Relaxed surfaces of RbErTe2 (R-3m)

Miller indices refer to the conventional cell with roughly a = 4.4 Å, c = 25.5 Å. A slab's termination, or an adsorbate's site, needn't be the most stable one. Unless it was free, the lattice is the bulk crystal's, which may come from another functional.

A (10-14) slab (3 Er, 3 Rb and 6 Te atoms), relaxed in r2SCAN+rVV10:
12
Lattice="4.4439 0 0 0 9.8677 0 0 0 22.914" pbc="T T F"
Rb 2.222 3.748 7.801
Te 0 6.673 7.923
Te 0 0.857 8.381
Er 2.222 8.601 8.551
Te 2.222 3.047 11.411
Er 0 0.931 11.457
Rb 0 5.865 11.457
Te 2.222 8.683 11.503
Er 2.222 3.129 14.363
Te 0 1.005 14.533
Te 0 5.057 14.991
Rb 2.222 7.982 15.113

A (10-14) slab with CO added as an adsorbate (1 C, 6 Er, 1 O, 6 Rb and 12 Te atoms), relaxed in r2SCAN+rVV10 with the first 14 atoms held:
26
Lattice="8.8879 0 0 0 9.8677 0 0 0 22.914" pbc="T T F"
Rb 2.222 3.748 6.551
Rb 6.666 3.748 6.551
Te 0 6.673 6.673
Te 4.444 6.673 6.673
Te 0 0.857 7.131
Te 4.444 0.857 7.131
Er 2.222 8.601 7.301
Er 6.666 8.601 7.301
Er 0 0.931 10.207
Er 4.444 0.931 10.207
Rb 0 5.865 10.207
Rb 4.444 5.865 10.207
Te 2.222 8.683 10.253
Te 6.666 8.683 10.253
Te 2.222 3.03 10.118
Te 6.666 3.05 10.169
Er 6.666 3.126 13.114
Er 2.223 3.162 13.113
Te 4.453 1.006 13.288
Te 8.878 1.006 13.287
Te 4.453 5.065 13.769
Te 8.88 5.065 13.769
Rb 2.222 7.988 13.853
Rb 6.666 7.992 13.872
C 2.214 2.667 15.543
O 2.212 2.44 16.651

A (10-14) slab with CO added as an adsorbate (1 C, 6 Er, 1 O, 6 Rb and 12 Te atoms), relaxed in r2SCAN+rVV10 with the first 14 atoms held:
26
Lattice="8.8879 0 0 0 9.8677 0 0 0 22.914" pbc="T T F"
Rb 2.222 3.748 6.551
Rb 6.666 3.748 6.551
Te 0 6.673 6.673
Te 4.444 6.673 6.673
Te 0 0.857 7.131
Te 4.444 0.857 7.131
Er 2.222 8.601 7.301
Er 6.666 8.601 7.301
Er 0 0.931 10.207
Er 4.444 0.931 10.207
Rb 0 5.865 10.207
Rb 4.444 5.865 10.207
Te 2.222 8.683 10.253
Te 6.666 8.683 10.253
Te 2.222 3.048 10.156
Te 6.666 3.048 10.157
Er 2.227 3.125 13.105
Er 6.671 3.126 13.108
Te 0.002 1.007 13.279
Te 4.451 1.007 13.279
Te 0.006 5.055 13.739
Te 4.447 5.055 13.739
Rb 2.226 7.997 13.864
Rb 6.67 7.982 13.868
C 2.232 6.213 16.536
O 2.235 5.393 17.309

A (10-14) slab with CO added as an adsorbate (1 C, 6 Er, 1 O, 6 Rb and 12 Te atoms), relaxed in r2SCAN+rVV10 with the first 14 atoms held:
26
Lattice="8.8879 0 0 0 9.8677 0 0 0 22.914" pbc="T T F"
Rb 2.222 3.748 6.551
Rb 6.666 3.748 6.551
Te 0 6.673 6.673
Te 4.444 6.673 6.673
Te 0 0.857 7.131
Te 4.444 0.857 7.131
Er 2.222 8.601 7.301
Er 6.666 8.601 7.301
Er 0 0.931 10.207
Er 4.444 0.931 10.207
Rb 0 5.865 10.207
Rb 4.444 5.865 10.207
Te 2.222 8.683 10.253
Te 6.666 8.683 10.253
Te 2.222 3.043 10.198
Te 6.666 3.049 10.154
Er 6.666 3.137 13.1
Er 2.223 3.128 13.168
Te 4.472 0.99 13.268
Te 8.861 0.99 13.268
Te 4.447 5.057 13.744
Te 8.886 5.057 13.744
Rb 2.222 8.016 13.916
Rb 6.666 7.962 13.851
O 2.222 2.504 15.922
C 2.222 1.368 15.961
